Relaxed structures from a DFT study of the bcc Mo(110) / about 10 Å of melt-quenched Ta2N / bcc Mo(110) junction

They can include metastable forms and reference structures, such as a clean host or a free molecule. Learned potentials proposed many of the starting structures, and made any amorphous part.

The stack (120 Mo, 20 N and 40 Ta atoms), relaxed in r2SCAN under constraints:
180
Lattice="8.9117 0 0 -4.4559 9.4523 0 0 0 43" pbc="T T F"
Mo 2.228 0 6.5
Mo 6.684 0 6.5
Mo 0 1.575 6.5
Mo 4.456 1.575 6.5
Mo 2.228 3.151 6.5
Mo 6.684 3.151 6.5
Mo 0 4.726 6.5
Mo 4.456 4.726 6.5
Mo -2.228 6.302 6.5
Mo 2.228 6.302 6.5
Mo 0 7.877 6.5
Mo 4.456 7.877 6.5
Mo 0 0 8.728
Mo 4.456 0 8.728
Mo 2.228 1.575 8.728
Mo 6.684 1.575 8.728
Mo 0 3.151 8.728
Mo 4.456 3.151 8.728
Mo -2.228 4.726 8.728
Mo 2.228 4.726 8.728
Mo 0 6.302 8.728
Mo 4.456 6.302 8.728
Mo -2.228 7.877 8.728
Mo 2.228 7.877 8.728
Mo -0.002 1.579 10.945
Mo 4.454 1.572 10.957
Mo 6.685 3.147 10.953
Mo 2.225 3.152 10.951
Mo 0.007 4.729 10.962
Mo 4.455 4.719 10.954
Mo -2.216 6.298 10.965
Mo 2.23 6.294 10.973
Mo -0.002 7.869 10.968
Mo 4.455 7.874 10.958
Mo -2.219 9.447 10.957
Mo 2.216 9.449 10.961
Mo -0.005 0.011 13.143
Mo 2.231 1.589 13.178
Mo 6.675 1.576 13.175
Mo -0.008 3.156 13.168
Mo 4.456 3.153 13.157
Mo -2.205 4.733 13.176
Mo 2.234 4.731 13.204
Mo 0.021 6.315 13.239
Mo 4.478 6.287 13.175
Mo -2.2 7.861 13.207
Mo 2.194 7.862 13.186
Mo 0 9.449 13.211
Mo 4.33 7.874 15.249
Mo -0.001 1.544 15.363
Mo 4.457 1.563 15.441
Mo 2.239 3.1 15.405
Mo 6.659 3.114 15.368
Mo -0.009 4.684 15.366
Mo 4.527 4.719 15.351
Mo -2.314 9.376 15.381
Mo 2.272 9.445 15.436
Mo 2.31 6.219 15.545
Mo -2.193 6.372 15.529
Mo 0.136 7.969 15.575
N 3.714 0.061 16.739
N -3.101 7.889 16.675
Ta -0.056 2.916 17.616
Ta 6.554 4.562 17.711
Ta -4.187 9.385 17.705
Ta 2.573 1.493 17.771
Ta 0.481 5.68 17.807
N 2.575 6.032 17.784
Ta 4.633 6.585 17.836
Ta 6.138 1.502 17.893
Ta 3.47 4.062 17.851
Ta 2.221 8.115 17.893
N -1.403 6.381 18.236
Ta -0.711 8.383 18.439
N 5.333 3.262 18.831
N 0.883 1.577 19.011
N 0.762 7.319 19.463
Ta 8.081 0.94 20.047
Ta 1.398 3.509 19.953
Ta 2.326 6.06 20.063
Ta 4.488 1.825 20.157
Ta 7.073 3.369 20.251
Ta 4.795 4.744 20.282
Ta -1.574 6.126 20.258
Ta 2.066 0.573 20.489
N -2.076 8.055 20.525
Ta 4.742 7.72 20.574
Ta 1.18 8.759 20.856
N -0.446 4.674 21.149
N 3.175 8.886 21.378
N 3.74 5.996 21.624
N 1.854 2.454 21.655
Ta 0.018 3.113 22.412
Ta 2.928 4.103 22.53
Ta 5.689 2.796 22.728
Ta 0.343 5.861 22.712
Ta -1.726 7.898 22.685
Ta 5.404 5.655 22.926
Ta 2.752 7.305 22.868
Ta 7.93 0.592 23.067
Ta 2.003 1.159 23.277
N 3.848 2.146 23.323
Ta 4.796 0.095 23.379
N 6.32 4.217 24.073
N 6.304 1.196 24.223
N 0.086 2.197 24.182
Ta 5.087 7.874 24.689
Ta 0.704 4.111 25.238
Ta -1.751 5.72 25.243
Ta 3.499 2.677 25.291
Ta 2.994 5.792 25.308
Ta 0.542 7.225 25.316
Ta 7.067 2.753 25.393
Ta 2.554 9.009 25.533
Ta -1.455 9.057 25.588
Ta 0.622 1.117 25.767
N 4.113 4.31 26.388
N 3.967 7.4 26.353
N 4.115 1.148 26.531
N 1.805 2.732 26.51
Mo 5.046 2.728 27.62
Mo 4.921 5.769 27.628
Mo -1.734 4.312 27.718
Mo 0.432 5.841 27.707
Mo -1.734 7.408 27.699
Mo -4.023 8.811 27.723
Mo 7.163 1.102 27.847
Mo 2.57 4.248 27.811
Mo 2.521 7.364 27.838
Mo 0.466 9.116 27.76
Mo 2.572 1.208 27.914
Mo 0.313 2.722 27.955
Mo 4.851 1.139 30.023
Mo 2.645 2.719 30.039
Mo 7.054 2.711 30.032
Mo 0.39 4.305 30.04
Mo 4.865 4.292 29.955
Mo -1.828 5.86 29.956
Mo 2.636 5.86 30.005
Mo 0.384 7.43 30.015
Mo 4.858 7.416 29.986
Mo -1.825 8.984 30.001
Mo 2.636 9 30.025
Mo 0.405 1.105 30.071
Mo 7.07 1.13 32.248
Mo 0.392 2.705 32.247
Mo 4.848 2.703 32.247
Mo -1.845 4.283 32.232
Mo 0.383 5.86 32.242
Mo 4.855 5.853 32.231
Mo -1.843 7.42 32.236
Mo 2.617 7.434 32.243
Mo -4.065 8.994 32.246
Mo 0.393 8.998 32.239
Mo 2.623 1.121 32.258
Mo 2.626 4.283 32.251
Mo 0.389 1.128 34.473
Mo 4.845 1.128 34.473
Mo 2.617 2.703 34.473
Mo 7.073 2.703 34.473
Mo 0.389 4.279 34.473
Mo 4.845 4.279 34.473
Mo -1.839 5.854 34.473
Mo 2.617 5.854 34.473
Mo 0.389 7.429 34.473
Mo 4.845 7.429 34.473
Mo -1.839 9.005 34.473
Mo 2.617 9.005 34.473
Mo 2.617 1.128 36.701
Mo 7.073 1.128 36.701
Mo 0.389 2.703 36.701
Mo 4.845 2.703 36.701
Mo -1.839 4.279 36.701
Mo 2.617 4.279 36.701
Mo 0.389 5.854 36.701
Mo 4.845 5.854 36.701
Mo -1.839 7.429 36.701
Mo 2.617 7.429 36.701
Mo -4.066 9.005 36.701
Mo 0.389 9.005 36.701

The stack (120 Mo, 20 N and 40 Ta atoms), relaxed in r2SCAN under constraints:
180
Lattice="8.9117 0 0 -4.4559 9.4523 0 0 0 43" pbc="T T F"
Mo 2.228 0 6.5
Mo 6.684 0 6.5
Mo 0 1.575 6.5
Mo 4.456 1.575 6.5
Mo 2.228 3.151 6.5
Mo 6.684 3.151 6.5
Mo 0 4.726 6.5
Mo 4.456 4.726 6.5
Mo -2.228 6.302 6.5
Mo 2.228 6.302 6.5
Mo 0 7.877 6.5
Mo 4.456 7.877 6.5
Mo 0 0 8.728
Mo 4.456 0 8.728
Mo 2.228 1.575 8.728
Mo 6.684 1.575 8.728
Mo 0 3.151 8.728
Mo 4.456 3.151 8.728
Mo -2.228 4.726 8.728
Mo 2.228 4.726 8.728
Mo 0 6.302 8.728
Mo 4.456 6.302 8.728
Mo -2.228 7.877 8.728
Mo 2.228 7.877 8.728
Mo 4.455 1.585 10.944
Mo 0.001 7.875 10.94
Mo 2.217 0.002 10.956
Mo 6.691 0.002 10.961
Mo 0.008 1.572 10.955
Mo 2.221 3.153 10.964
Mo 6.689 3.153 10.968
Mo -0.005 4.72 10.958
Mo 4.463 4.735 10.959
Mo -2.243 6.302 10.963
Mo 2.23 6.301 10.966
Mo 4.459 7.88 10.969
Mo 6.716 1.58 13.146
Mo -0.016 9.45 13.148
Mo 0.009 0 13.218
Mo 2.222 1.579 13.186
Mo -0.003 3.135 13.216
Mo 4.455 3.18 13.185
Mo 2.237 4.731 13.17
Mo 6.67 4.731 13.216
Mo -0.036 6.292 13.173
Mo 4.451 6.314 13.237
Mo -2.246 7.878 13.193
Mo 2.233 7.883 13.153
Mo 4.618 1.585 15.22
Mo 0.081 4.746 15.336
Mo 0.083 7.865 15.265
Mo 6.696 0.029 15.429
Mo 4.361 4.703 15.446
Mo 2.171 6.256 15.417
Mo -0.104 1.588 15.492
Mo 2.181 3.086 15.491
Mo 6.641 3.248 15.524
Mo 4.351 7.908 15.457
Mo -2.308 9.434 15.469
Mo -2.339 6.33 15.561
N 3.254 1.604 16.684
N -1.384 4.865 16.744
N -1.336 7.913 16.743
Ta -0.131 9.448 17.612
Ta 4.461 3.051 17.724
Ta 2.11 7.771 17.683
Ta 1.935 4.544 17.849
Ta 4.089 6.097 17.776
Ta 1.677 1.588 17.913
Ta -0.515 3.291 17.86
Ta -0.282 6.448 17.968
Ta -2.95 8.088 17.965
Ta 7.535 0.754 18.136
Ta 6.349 4.971 18.388
N 0.537 0.185 19.041
N 1.021 3.17 19.358
N 5.291 6.633 19.439
Ta 1.964 6.112 20.096
Ta 0.917 8.759 20.103
Ta 2.508 0.206 20.174
Ta 5.95 2.377 20.297
Ta 3.945 8.159 20.344
Ta 2.94 2.933 20.412
N 0.075 6.702 20.368
N 7.147 0.483 20.451
Ta 0.111 1.699 20.539
Ta -0.433 4.523 20.512
Ta -1.916 7.066 20.518
N 4.295 1.161 20.593
Ta 4.771 5.052 20.811
N -1.301 2.88 21.609
N 3.356 6.439 21.593
Ta -3.207 8.829 22.548
Ta 4.277 0.589 22.59
Ta 2.279 4.852 22.619
Ta 0.24 6.884 22.649
Ta 7.184 0.971 22.676
N 1.474 8.598 22.817
Ta 1.846 1.988 22.938
Ta -2.617 6.25 23.147
Ta 4.817 3.535 23.246
Ta -0.819 3.986 23.336
Ta 3.303 7.476 23.364
N 4.513 5.662 24.046
N 5.524 1.55 24.051
N 0.778 5.169 24.086
N 2.881 3.46 24.221
Ta -0.001 0.505 25.041
Ta -1.882 8.618 24.994
Ta 1.326 9.033 25.086
N 1.85 1.285 25.216
Ta 3.783 1.803 25.319
Ta 6.828 2.587 25.383
Ta 1.004 3.25 25.393
Ta 2.911 5.342 25.394
Ta -0.144 6.37 25.438
N 2.048 7.164 25.386
Ta 5.926 5.24 25.664
N 7.324 0.612 26.282
N -3.506 8.59 26.341
Mo 1.83 0.858 27.496
Mo -2.711 7.145 27.619
Mo 1.783 7.106 27.615
Mo -0.44 8.665 27.588
Mo -0.502 2.266 27.746
Mo 3.882 8.691 27.741
Mo 6.008 0.843 27.786
Mo 3.966 2.507 27.843
Mo 1.737 3.992 27.813
Mo -0.513 5.368 27.805
Mo 4 5.564 27.829
Mo 6.217 3.923 27.875
Mo 3.898 0.786 29.944
Mo 8.417 0.769 29.911
Mo -0.5 7.102 29.901
Mo -2.726 8.666 29.886
Mo 1.691 8.67 29.942
Mo 1.709 2.349 29.967
Mo 6.191 2.364 30.016
Mo -0.488 3.922 30.006
Mo 3.955 3.954 30.043
Mo 1.732 5.534 29.986
Mo 6.194 5.526 30.019
Mo 3.955 7.12 29.962
Mo 1.71 0.787 32.172
Mo 6.176 0.789 32.176
Mo -0.504 2.368 32.207
Mo 3.942 2.36 32.199
Mo 1.72 3.944 32.21
Mo 6.176 3.95 32.216
Mo -0.503 5.526 32.2
Mo 3.945 5.522 32.206
Mo -2.727 7.106 32.177
Mo 1.712 7.098 32.186
Mo -0.515 8.668 32.176
Mo 3.947 8.669 32.177
Mo 3.945 0.792 34.421
Mo 8.401 0.792 34.421
Mo 1.718 2.368 34.421
Mo 6.173 2.368 34.421
Mo -0.51 3.943 34.421
Mo 3.945 3.943 34.421
Mo 1.718 5.518 34.421
Mo 6.173 5.518 34.421
Mo -0.51 7.094 34.421
Mo 3.945 7.094 34.421
Mo -2.738 8.669 34.421
Mo 1.718 8.669 34.421
Mo 1.718 0.792 36.649
Mo 6.173 0.792 36.649
Mo -0.51 2.368 36.649
Mo 3.945 2.368 36.649
Mo 1.718 3.943 36.649
Mo 6.173 3.943 36.649
Mo -0.51 5.518 36.649
Mo 3.945 5.518 36.649
Mo -2.738 7.094 36.649
Mo 1.718 7.094 36.649
Mo -0.51 8.669 36.649
Mo 3.945 8.669 36.649

The stack (120 Mo, 20 N and 40 Ta atoms), relaxed in r2SCAN under constraints:
180
Lattice="8.9117 0 0 -4.4559 9.4523 0 0 0 43" pbc="T T F"
Mo 2.228 0 6.5
Mo 6.684 0 6.5
Mo 0 1.575 6.5
Mo 4.456 1.575 6.5
Mo 2.228 3.151 6.5
Mo 6.684 3.151 6.5
Mo 0 4.726 6.5
Mo 4.456 4.726 6.5
Mo -2.228 6.302 6.5
Mo 2.228 6.302 6.5
Mo 0 7.877 6.5
Mo 4.456 7.877 6.5
Mo 0 0 8.728
Mo 4.456 0 8.728
Mo 2.228 1.575 8.728
Mo 6.684 1.575 8.728
Mo 0 3.151 8.728
Mo 4.456 3.151 8.728
Mo -2.228 4.726 8.728
Mo 2.228 4.726 8.728
Mo 0 6.302 8.728
Mo 4.456 6.302 8.728
Mo -2.228 7.877 8.728
Mo 2.228 7.877 8.728
Mo -0.001 4.718 10.947
Mo -0.003 7.891 10.946
Mo 2.225 0.007 10.97
Mo 6.686 0.003 10.968
Mo 0 1.565 10.956
Mo 4.453 1.582 10.967
Mo 2.232 3.149 10.958
Mo 6.676 3.14 10.961
Mo 4.466 4.722 10.957
Mo -2.239 6.299 10.953
Mo 2.238 6.307 10.954
Mo 4.452 7.879 10.957
Mo -0.001 6.313 13.111
Mo 4.462 0.033 13.197
Mo 8.891 0.006 13.228
Mo 2.225 1.567 13.202
Mo 6.674 1.58 13.221
Mo -0.014 3.125 13.166
Mo 4.463 3.149 13.225
Mo 2.284 4.711 13.152
Mo 6.662 4.721 13.188
Mo 4.452 6.293 13.211
Mo -2.265 7.88 13.161
Mo 2.235 7.903 13.187
Mo 0.142 4.708 15.196
Mo -0.097 7.876 15.232
Mo -0.032 1.604 15.412
Mo 2.252 3.135 15.418
Mo -2.208 6.264 15.394
Mo 2.159 6.365 15.384
Mo 4.512 7.856 15.438
Mo 4.458 1.614 15.468
Mo 6.596 3.154 15.506
Mo -2.219 9.446 15.493
Mo 4.363 4.797 15.569
Mo 2.225 9.421 15.636
N -1.249 4.783 16.603
N 1.308 7.859 16.819
N 5.088 6.237 16.887
Ta -0.084 6.384 17.584
N -2.209 9.391 17.638
Ta 0.09 0.216 17.689
Ta -0.29 3.239 17.69
Ta 2.083 4.671 17.651
Ta -0.069 9.328 17.697
Ta 3.041 7.245 17.856
Ta 2.251 1.888 17.98
Ta -2.774 7.513 18.05
Ta 6.634 1.495 18.078
Ta 4.435 3.165 18.055
Ta 6.365 4.816 18.101
N 3.482 5.158 18.998
N 1.158 3.329 19.075
N -0.615 7.856 19.092
Ta 4.039 8.366 20.17
Ta -1.99 9.209 20.228
Ta 0.42 1.75 20.272
N -3.052 7.348 20.308
Ta 1.192 8.697 20.274
Ta -1.277 6.302 20.37
Ta 6.916 3.409 20.47
Ta 2.297 4.104 20.494
Ta 4.785 5.492 20.519
Ta 4.224 1.951 20.699
N 5.811 0.691 21.639
N -0.896 4.738 21.608
N 0.566 7.319 21.576
N 5.256 3.648 21.721
Ta 2.684 6.705 22.231
N -1.906 8.833 22.219
Ta 7.801 0.368 22.301
N 1.723 4.821 22.378
Ta 0.17 3.339 22.672
Ta 1.766 1.176 22.835
Ta -3.407 7.587 22.784
Ta -0.019 9.015 22.862
N 3.786 1.676 22.987
Ta 6.39 4.933 23.033
Ta 3.487 3.755 23.127
Ta 0.066 6.07 23.086
Ta 5.906 2.098 23.195
N -4.201 9.447 23.767
N 3.795 6.654 23.969
N 0.368 6.022 25.036
Ta 8.103 1.583 25.089
Ta 3.538 1.292 25.202
N 3.522 3.387 25.166
Ta 2.244 6.739 25.293
Ta 1.466 3.249 25.439
Ta -1.041 4.66 25.434
Ta 5.37 6.331 25.406
Ta 5.858 0.063 25.48
Ta -0.836 7.708 25.458
Ta -3.21 9.235 25.516
Ta 5.494 3.356 25.56
N 2.332 4.969 26.501
Mo 3.384 3.255 27.645
Mo 3.483 9.376 27.637
Mo 3.451 0.015 27.712
Mo 1.21 1.572 27.666
Mo 5.662 1.59 27.713
Mo -1.05 3.108 27.675
Mo 3.39 6.216 27.743
Mo 5.669 4.759 27.796
Mo -1.077 6.323 27.839
Mo -3.265 7.844 27.787
Mo 1.209 7.919 27.804
Mo 0.966 4.758 27.922
Mo 1.188 0.021 29.944
Mo 5.652 0.02 29.94
Mo 3.413 1.595 29.924
Mo 7.881 1.585 29.927
Mo 1.176 3.148 29.945
Mo 5.626 3.147 29.942
Mo -1.098 4.736 30.035
Mo 3.397 4.729 29.971
Mo 1.181 6.34 30.012
Mo 5.613 6.317 29.996
Mo -1.048 7.91 29.99
Mo 3.419 7.904 29.984
Mo 3.407 0.024 32.185
Mo 7.859 0.022 32.183
Mo 1.177 1.588 32.19
Mo 5.637 1.594 32.184
Mo -1.052 3.16 32.186
Mo 3.4 3.164 32.183
Mo 1.177 4.741 32.203
Mo 5.612 4.742 32.209
Mo -1.06 6.321 32.207
Mo 3.4 6.326 32.208
Mo -3.279 7.902 32.199
Mo 1.172 7.906 32.204
Mo 1.172 0.018 34.427
Mo 5.628 0.018 34.427
Mo 3.4 1.593 34.427
Mo 7.856 1.593 34.427
Mo 1.172 3.169 34.427
Mo 5.628 3.169 34.427
Mo -1.056 4.744 34.427
Mo 3.4 4.744 34.427
Mo 1.172 6.319 34.427
Mo 5.628 6.319 34.427
Mo -1.056 7.895 34.427
Mo 3.4 7.895 34.427
Mo 3.4 0.018 36.655
Mo 7.856 0.018 36.655
Mo 1.172 1.593 36.655
Mo 5.628 1.593 36.655
Mo -1.056 3.169 36.655
Mo 3.4 3.169 36.655
Mo 1.172 4.744 36.655
Mo 5.628 4.744 36.655
Mo -1.056 6.319 36.655
Mo 3.4 6.319 36.655
Mo -3.284 7.895 36.655
Mo 1.172 7.895 36.655

One of the parted halves (60 Mo, 10 N and 20 Ta atoms), relaxed in r2SCAN with the first 24 atoms held:
90
Lattice="8.9117 0 0 -4.4559 9.4523 0 0 0 43" pbc="T T F"
Mo 2.228 0 6.5
Mo 6.684 0 6.5
Mo 0 1.575 6.5
Mo 4.456 1.575 6.5
Mo 2.228 3.151 6.5
Mo 6.684 3.151 6.5
Mo 0 4.726 6.5
Mo 4.456 4.726 6.5
Mo -2.228 6.302 6.5
Mo 2.228 6.302 6.5
Mo 0 7.877 6.5
Mo 4.456 7.877 6.5
Mo 0 0 8.728
Mo 4.456 0 8.728
Mo 2.228 1.575 8.728
Mo 6.684 1.575 8.728
Mo 0 3.151 8.728
Mo 4.456 3.151 8.728
Mo -2.228 4.726 8.728
Mo 2.228 4.726 8.728
Mo 0 6.302 8.728
Mo 4.456 6.302 8.728
Mo -2.228 7.877 8.728
Mo 2.228 7.877 8.728
Mo -0.001 1.585 10.945
Mo 4.453 1.577 10.961
Mo 6.683 3.145 10.959
Mo 2.226 3.152 10.956
Mo 0.006 4.731 10.963
Mo 4.454 4.72 10.957
Mo -2.222 6.295 10.96
Mo 2.233 6.293 10.971
Mo -0.002 7.875 10.96
Mo 4.455 7.878 10.952
Mo 2.218 9.449 10.958
Mo -2.218 9.451 10.958
Mo 8.904 0.01 13.137
Mo 2.238 1.6 13.192
Mo 6.668 1.581 13.174
Mo 4.455 3.144 13.181
Mo -0.003 3.155 13.183
Mo -2.209 4.726 13.177
Mo 2.233 4.734 13.214
Mo 0.016 6.304 13.219
Mo 4.483 6.287 13.176
Mo -2.204 7.863 13.182
Mo 2.199 7.86 13.173
Mo 0.001 9.441 13.208
Mo 4.378 7.914 15.229
Mo 6.723 0.047 15.412
Mo 0.001 1.591 15.368
Mo 6.66 3.136 15.405
Mo -0.017 4.681 15.381
Mo 4.518 4.711 15.358
Mo -2.28 9.394 15.356
Mo 4.466 1.535 15.507
Mo 2.237 3.08 15.464
Mo 2.285 6.241 15.496
Mo -2.158 6.349 15.504
Mo 0.095 7.923 15.523
N -3.034 7.915 16.696
N -0.761 9.35 16.809
Ta 0.272 0.035 17.648
Ta -0.046 2.909 17.716
Ta 0.477 5.755 17.745
N 2.531 6.02 17.726
Ta 4.565 6.574 17.678
Ta 2.29 8.212 17.683
Ta 6.519 4.632 17.831
Ta 2.708 1.388 17.861
Ta 6.107 1.631 17.932
Ta 3.416 4.073 17.881
Ta -1.595 7.902 18.242
N -1.214 5.948 18.805
N 5.246 3.355 18.894
N 0.603 7.622 18.948
N 0.915 1.604 19.056
Ta 2.313 6.438 19.803
Ta 8.06 0.818 20.02
Ta 0.856 9.196 20.046
Ta 4.152 2.232 20.244
Ta 1.089 3.511 20.212
Ta 4.739 7.705 20.22
Ta 6.966 3.202 20.331
Ta 4.646 4.921 20.321
Ta 2.078 0.471 20.351
N -2.074 7.939 20.575
N 2.715 8.463 20.573
Ta -1.629 5.994 20.661
N -0.464 4.365 21.119

One of the parted halves (60 Mo, 10 N and 20 Ta atoms), relaxed in r2SCAN with the first 24 atoms held:
90
Lattice="8.9117 0 0 -4.4559 9.4523 0 0 0 43" pbc="T T F"
Mo 0.389 1.128 34.473
Mo 4.845 1.128 34.473
Mo 2.617 2.703 34.473
Mo 7.073 2.703 34.473
Mo 0.389 4.279 34.473
Mo 4.845 4.279 34.473
Mo -1.839 5.854 34.473
Mo 2.617 5.854 34.473
Mo 0.389 7.429 34.473
Mo 4.845 7.429 34.473
Mo -1.839 9.005 34.473
Mo 2.617 9.005 34.473
Mo 2.617 1.128 36.701
Mo 7.073 1.128 36.701
Mo 0.389 2.703 36.701
Mo 4.845 2.703 36.701
Mo -1.839 4.279 36.701
Mo 2.617 4.279 36.701
Mo 0.389 5.854 36.701
Mo 4.845 5.854 36.701
Mo -1.839 7.429 36.701
Mo 2.617 7.429 36.701
Mo -4.066 9.005 36.701
Mo 0.389 9.005 36.701
N 1.501 2.739 21.944
N 3.702 5.753 21.856
Ta -0.239 3.38 22.512
Ta 2.665 4.255 22.726
Ta 5.391 5.546 22.864
Ta 2.866 7.261 22.856
Ta 2.098 1.023 22.96
Ta -1.655 7.608 23.017
N 3.932 1.638 23.089
Ta 5.554 2.746 23.104
Ta 0.479 5.94 23.083
Ta 7.94 0.75 23.171
Ta 0.525 9.249 23.411
N 6.293 4.241 24.217
N 6.301 1.103 24.295
N -0.199 2.569 24.315
Ta 5.019 7.988 24.482
Ta 3.491 2.678 25.177
Ta -1.826 5.762 25.313
Ta 3.023 5.839 25.332
Ta 0.611 4.203 25.387
Ta 6.971 2.734 25.491
Ta 0.532 7.265 25.453
Ta 0.703 1.209 25.557
Ta -1.49 9.037 25.563
Ta 2.61 9.024 25.591
N 4.021 7.413 26.333
N 4.091 4.294 26.356
N 4.099 1.134 26.467
N 1.797 2.746 26.476
Mo 4.978 2.71 27.642
Mo -4.004 8.836 27.63
Mo 4.908 5.771 27.657
Mo -1.744 7.435 27.746
Mo 0.465 9.124 27.739
Mo 2.57 4.231 27.791
Mo -1.757 4.325 27.778
Mo 0.43 5.845 27.77
Mo 7.155 1.106 27.854
Mo 2.555 1.204 27.866
Mo 0.304 2.697 27.936
Mo 2.557 7.371 27.86
Mo 4.848 1.138 30.008
Mo 2.641 2.716 30.022
Mo 7.051 2.708 30.029
Mo 0.395 4.293 30.047
Mo 4.856 4.29 29.966
Mo -1.834 5.86 29.983
Mo 2.641 5.861 30.012
Mo 0.389 7.432 30.021
Mo 4.863 7.423 29.991
Mo -1.828 8.992 29.99
Mo 2.642 9 30.017
Mo 0.41 1.102 30.057
Mo 7.07 1.129 32.247
Mo 0.392 2.703 32.244
Mo 4.844 2.704 32.245
Mo -1.846 4.282 32.235
Mo 0.385 5.86 32.244
Mo 4.853 5.856 32.236
Mo -1.84 7.424 32.237
Mo 2.619 7.433 32.243
Mo -4.063 8.995 32.243
Mo 0.394 9.001 32.234
Mo 2.622 1.121 32.256
Mo 2.625 4.281 32.252

One of the parted halves (60 Mo, 11 N and 21 Ta atoms), relaxed in r2SCAN with the first 24 atoms held:
92
Lattice="8.9117 0 0 -4.4559 9.4523 0 0 0 43" pbc="T T F"
Mo 2.228 0 6.5
Mo 6.684 0 6.5
Mo 0 1.575 6.5
Mo 4.456 1.575 6.5
Mo 2.228 3.151 6.5
Mo 6.684 3.151 6.5
Mo 0 4.726 6.5
Mo 4.456 4.726 6.5
Mo -2.228 6.302 6.5
Mo 2.228 6.302 6.5
Mo 0 7.877 6.5
Mo 4.456 7.877 6.5
Mo 0 0 8.728
Mo 4.456 0 8.728
Mo 2.228 1.575 8.728
Mo 6.684 1.575 8.728
Mo 0 3.151 8.728
Mo 4.456 3.151 8.728
Mo -2.228 4.726 8.728
Mo 2.228 4.726 8.728
Mo 0 6.302 8.728
Mo 4.456 6.302 8.728
Mo -2.228 7.877 8.728
Mo 2.228 7.877 8.728
Mo 4.457 1.585 10.94
Mo 0.002 7.874 10.944
Mo 2.218 0.002 10.953
Mo 6.69 0 10.961
Mo 0.011 1.571 10.953
Mo 2.221 3.154 10.963
Mo 6.689 3.152 10.965
Mo -0.004 4.722 10.957
Mo 4.463 4.738 10.958
Mo -2.244 6.303 10.964
Mo 2.231 6.301 10.968
Mo 4.461 7.879 10.971
Mo 6.719 1.58 13.137
Mo -0.019 9.442 13.147
Mo 0.01 0.001 13.217
Mo 2.224 1.579 13.181
Mo -0.005 3.139 13.206
Mo 4.452 3.18 13.179
Mo 2.238 4.735 13.172
Mo 6.668 4.739 13.211
Mo -0.034 6.293 13.177
Mo 4.452 6.314 13.246
Mo -2.247 7.875 13.206
Mo 2.242 7.881 13.162
Mo 4.616 1.564 15.2
Mo 0.076 4.758 15.331
Mo 0.086 7.872 15.28
Mo 6.694 0.022 15.418
Mo 2.179 6.256 15.435
Mo -0.097 1.587 15.468
Mo 2.169 3.07 15.469
Mo 6.646 3.266 15.487
Mo 4.36 4.717 15.457
Mo 4.341 7.904 15.5
Mo -2.308 9.434 15.479
Mo -2.365 6.336 15.578
N 3.231 1.558 16.645
N -1.399 4.878 16.746
N -1.342 7.925 16.754
Ta 4.462 3.001 17.603
Ta 2.143 7.76 17.706
Ta -0.115 9.447 17.684
Ta -0.467 3.289 17.794
Ta 1.902 4.569 17.824
Ta 4.068 6.062 17.921
Ta 1.709 1.573 17.954
Ta -0.304 6.482 17.971
Ta -2.93 8.091 18.03
Ta 7.491 0.782 18.081
Ta 6.326 4.907 18.397
N 0.585 0.206 19.084
N 1.072 3.204 19.351
N 5.388 6.658 19.502
Ta 3.174 3.141 20.083
Ta 6.027 2.387 20.176
Ta 2.063 6.122 20.23
Ta 3.865 8.268 20.224
Ta 0.827 8.829 20.157
Ta 2.574 0.354 20.344
Ta -0.493 4.602 20.332
N 7.139 0.505 20.395
Ta 0.014 1.795 20.438
N 0.187 6.73 20.425
Ta -1.757 7.158 20.456
N 4.3 1.363 20.683
Ta 4.886 5.409 20.997
N -1.255 3.081 21.323
N 3.515 6.671 21.498

One of the parted halves (60 Mo, 9 N and 19 Ta atoms), relaxed in r2SCAN with the first 24 atoms held:
88
Lattice="8.9117 0 0 -4.4559 9.4523 0 0 0 43" pbc="T T F"
Mo 3.945 0.792 34.421
Mo 8.401 0.792 34.421
Mo 1.718 2.368 34.421
Mo 6.173 2.368 34.421
Mo -0.51 3.943 34.421
Mo 3.945 3.943 34.421
Mo 1.718 5.518 34.421
Mo 6.173 5.518 34.421
Mo -0.51 7.094 34.421
Mo 3.945 7.094 34.421
Mo -2.738 8.669 34.421
Mo 1.718 8.669 34.421
Mo 1.718 0.792 36.649
Mo 6.173 0.792 36.649
Mo -0.51 2.368 36.649
Mo 3.945 2.368 36.649
Mo 1.718 3.943 36.649
Mo 6.173 3.943 36.649
Mo -0.51 5.518 36.649
Mo 3.945 5.518 36.649
Mo -2.738 7.094 36.649
Mo 1.718 7.094 36.649
Mo -0.51 8.669 36.649
Mo 3.945 8.669 36.649
Ta -3.315 8.938 22.435
Ta 2.397 4.796 22.781
Ta 4.241 0.297 22.889
Ta 7.212 0.976 22.933
Ta 0.478 6.877 22.852
N 1.644 8.611 22.866
Ta -2.503 6.396 23.032
Ta 1.933 1.911 23.096
Ta -0.796 4.095 23.218
Ta 5.079 3.528 23.422
Ta 3.423 7.469 23.444
N 4.473 5.572 23.458
N 5.569 1.47 24.142
N 0.875 5.069 24.087
N 3.019 3.394 24.273
Ta -1.931 8.546 24.914
Ta -0.002 0.465 25.001
N 1.824 1.338 25.217
Ta 1.444 8.966 25.223
Ta 3.833 1.719 25.37
Ta 6.907 2.654 25.411
Ta 1.003 3.3 25.405
Ta 3.054 5.268 25.419
Ta -0.089 6.327 25.434
N 2.092 7.066 25.441
Ta 5.947 5.409 25.509
N 7.418 0.685 26.372
N -3.478 8.597 26.359
Mo 1.85 0.848 27.467
Mo 1.809 7.093 27.618
Mo -2.689 7.159 27.63
Mo -0.424 8.65 27.589
Mo -0.511 2.255 27.734
Mo 6.001 0.842 27.798
Mo 1.739 3.993 27.811
Mo 6.193 3.962 27.801
Mo -0.523 5.342 27.798
Mo 4.031 5.57 27.821
Mo 3.9 8.707 27.756
Mo 3.962 2.502 27.873
Mo 8.417 0.769 29.927
Mo -0.493 7.097 29.899
Mo -2.724 8.664 29.894
Mo 3.896 0.784 29.95
Mo 1.7 2.343 29.965
Mo 6.199 2.376 30.006
Mo -0.5 3.93 29.991
Mo 3.953 3.954 30.036
Mo 1.732 5.528 29.986
Mo 6.192 5.519 30.006
Mo 3.96 7.111 29.966
Mo 1.695 8.67 29.952
Mo 1.711 0.787 32.174
Mo 6.175 0.791 32.176
Mo -0.506 2.366 32.21
Mo 3.941 2.36 32.194
Mo 1.715 3.943 32.204
Mo 6.174 3.948 32.209
Mo -0.506 5.526 32.197
Mo 3.946 5.522 32.206
Mo -2.727 7.103 32.179
Mo 1.712 7.097 32.186
Mo -0.516 8.666 32.178
Mo 3.948 8.67 32.177
